Relaxed surfaces of HfZn3 (P-3m1)

Miller indices refer to the conventional cell with roughly a = 5.7 Å, c = 45.9 Å. A slab's termination, or an adsorbate's site, needn't be the most stable one. Unless it was free, the lattice is the bulk crystal's, which may come from another functional.

A (0001) slab (20 Hf and 60 Zn atoms), relaxed in r2SCAN with the first 64 atoms held:
80
Lattice="5.6619 0 0 -2.8309 4.9033 0 0 0 58.703" pbc="T T F"
Zn 1.358 0.784 11.98
Zn 4.304 0.784 11.98
Hf 0 3.269 12.01
Zn 2.831 3.335 11.98
Hf 2.831 1.634 14.176
Zn 0 1.601 14.273
Zn -1.444 4.103 14.273
Zn 1.444 4.103 14.273
Zn 2.831 0.021 16.525
Zn 1.434 2.441 16.525
Zn 4.228 2.441 16.525
Hf 0 0 16.646
Hf 0 3.269 18.793
Zn 1.431 0.826 18.903
Zn 4.231 0.826 18.903
Zn 2.831 3.251 18.903
Zn 0 1.66 21.144
Zn -1.393 4.073 21.144
Zn 1.393 4.073 21.144
Hf 2.831 1.634 21.248
Hf 0 0 23.407
Zn -1.395 2.464 23.511
Zn 1.395 2.464 23.511
Zn 0 4.879 23.511
Zn 1.397 0.807 25.757
Zn 4.264 0.807 25.757
Zn 2.831 3.29 25.757
Hf 0 3.269 25.858
Hf 2.831 1.634 28.028
Zn 0 1.612 28.124
Zn -1.435 4.097 28.124
Zn 1.435 4.097 28.124
Zn 2.831 0.022 30.373
Zn 1.434 2.441 30.373
Zn 4.228 2.441 30.373
Hf 0 0 30.472
Hf 0 3.269 32.643
Zn 1.434 0.828 32.74
Zn 4.227 0.828 32.74
Zn 2.831 3.247 32.74
Zn 0 1.656 34.988
Zn -1.397 4.075 34.988
Zn 1.397 4.075 34.988
Hf 2.831 1.634 35.085
Hf 0 0 37.256
Zn -1.397 2.462 37.355
Zn 1.397 2.462 37.355
Zn 0 4.882 37.355
Zn 1.396 0.806 39.603
Zn 4.266 0.806 39.603
Zn 2.831 3.292 39.603
Hf 0 3.269 39.7
Hf 2.831 1.634 41.87
Zn 0 1.614 41.971
Zn -1.434 4.097 41.971
Zn 1.434 4.097 41.971
Zn 2.831 0.024 44.216
Zn 1.436 2.44 44.216
Zn 4.226 2.44 44.216
Hf 0 0 44.32
Hf 0 3.269 46.48
Zn 1.438 0.83 46.583
Zn 4.224 0.83 46.583
Zn 2.831 3.243 46.583
Zn 1.302 0.751 7.536
Zn 4.36 0.751 7.536
Zn 2.831 3.4 7.536
Hf 0 3.269 7.725
Hf 2.831 1.634 9.657
Zn 0 1.542 9.843
Zn -1.495 4.132 9.843
Zn 1.495 4.132 9.843
Zn 0 1.618 48.781
Zn -1.429 4.094 48.781
Zn 1.429 4.094 48.781
Hf 2.831 1.634 49.02
Hf 0 0 51.051
Zn -1.302 2.517 51.153
Zn 1.302 2.517 51.153
Zn 0 4.772 51.153

A (0001) slab (20 Hf and 60 Zn atoms), relaxed in r2SCAN:
80
Lattice="5.6619 0 0 -2.8309 4.9033 0 0 0 58.7067" pbc="T T F"
Zn 0 1.769 7.512
Zn -1.299 4.019 7.512
Zn 1.299 4.019 7.512
Hf 2.831 1.634 7.706
Hf 0 0 9.629
Zn -1.412 2.454 9.944
Zn 1.412 2.454 9.944
Zn 0 4.899 9.944
Zn 1.368 0.79 12.104
Zn 4.293 0.79 12.104
Zn 2.831 3.323 12.104
Hf 0 3.269 12.274
Hf 2.831 1.634 14.337
Zn 0 1.599 14.503
Zn -1.447 4.104 14.503
Zn 1.447 4.104 14.503
Zn 2.831 0.031 16.713
Zn 1.442 2.436 16.713
Zn 4.219 2.436 16.713
Hf 0 0 16.864
Hf 0 3.269 18.968
Zn 1.446 0.835 19.102
Zn 4.216 0.835 19.102
Zn 2.831 3.234 19.102
Zn 0 1.659 21.33
Zn -1.394 4.074 21.33
Zn 1.394 4.074 21.33
Hf 2.831 1.634 21.461
Hf 0 0 23.583
Zn -1.395 2.463 23.719
Zn 1.395 2.463 23.719
Zn 0 4.88 23.719
Zn 1.385 0.8 25.963
Zn 4.276 0.8 25.963
Zn 2.831 3.304 25.963
Hf 0 3.269 26.07
Hf 2.831 1.634 28.226
Zn 0 1.568 28.262
Zn -1.473 4.119 28.262
Zn 1.473 4.119 28.262
Zn 1.358 0.784 30.445
Zn 4.304 0.784 30.445
Zn 2.831 3.336 30.445
Hf 0 3.269 30.481
Hf 2.831 1.634 32.636
Zn 0 1.6 32.744
Zn -1.446 4.103 32.744
Zn 1.446 4.103 32.744
Zn 2.831 0.024 34.987
Zn 1.436 2.44 34.987
Zn 4.226 2.44 34.987
Hf 0 0 35.124
Hf 0 3.269 37.245
Zn 1.437 0.83 37.377
Zn 4.225 0.83 37.377
Zn 2.831 3.244 37.377
Zn 0 1.669 39.605
Zn -1.385 4.069 39.605
Zn 1.385 4.069 39.605
Hf 2.831 1.634 39.739
Hf 0 0 41.843
Zn -1.389 2.467 41.994
Zn 1.389 2.467 41.994
Zn 0 4.872 41.994
Zn 1.384 0.799 44.204
Zn 4.277 0.799 44.204
Zn 2.831 3.305 44.204
Hf 0 3.269 44.37
Hf 2.831 1.634 46.432
Zn 0 1.58 46.603
Zn -1.462 4.113 46.603
Zn 1.462 4.113 46.603
Zn 2.831 0.004 48.762
Zn 1.419 2.449 48.762
Zn 4.243 2.449 48.762
Hf 0 0 49.078
Hf 0 3.269 51.001
Zn 1.532 0.885 51.194
Zn 4.13 0.885 51.194
Zn 2.831 3.134 51.194
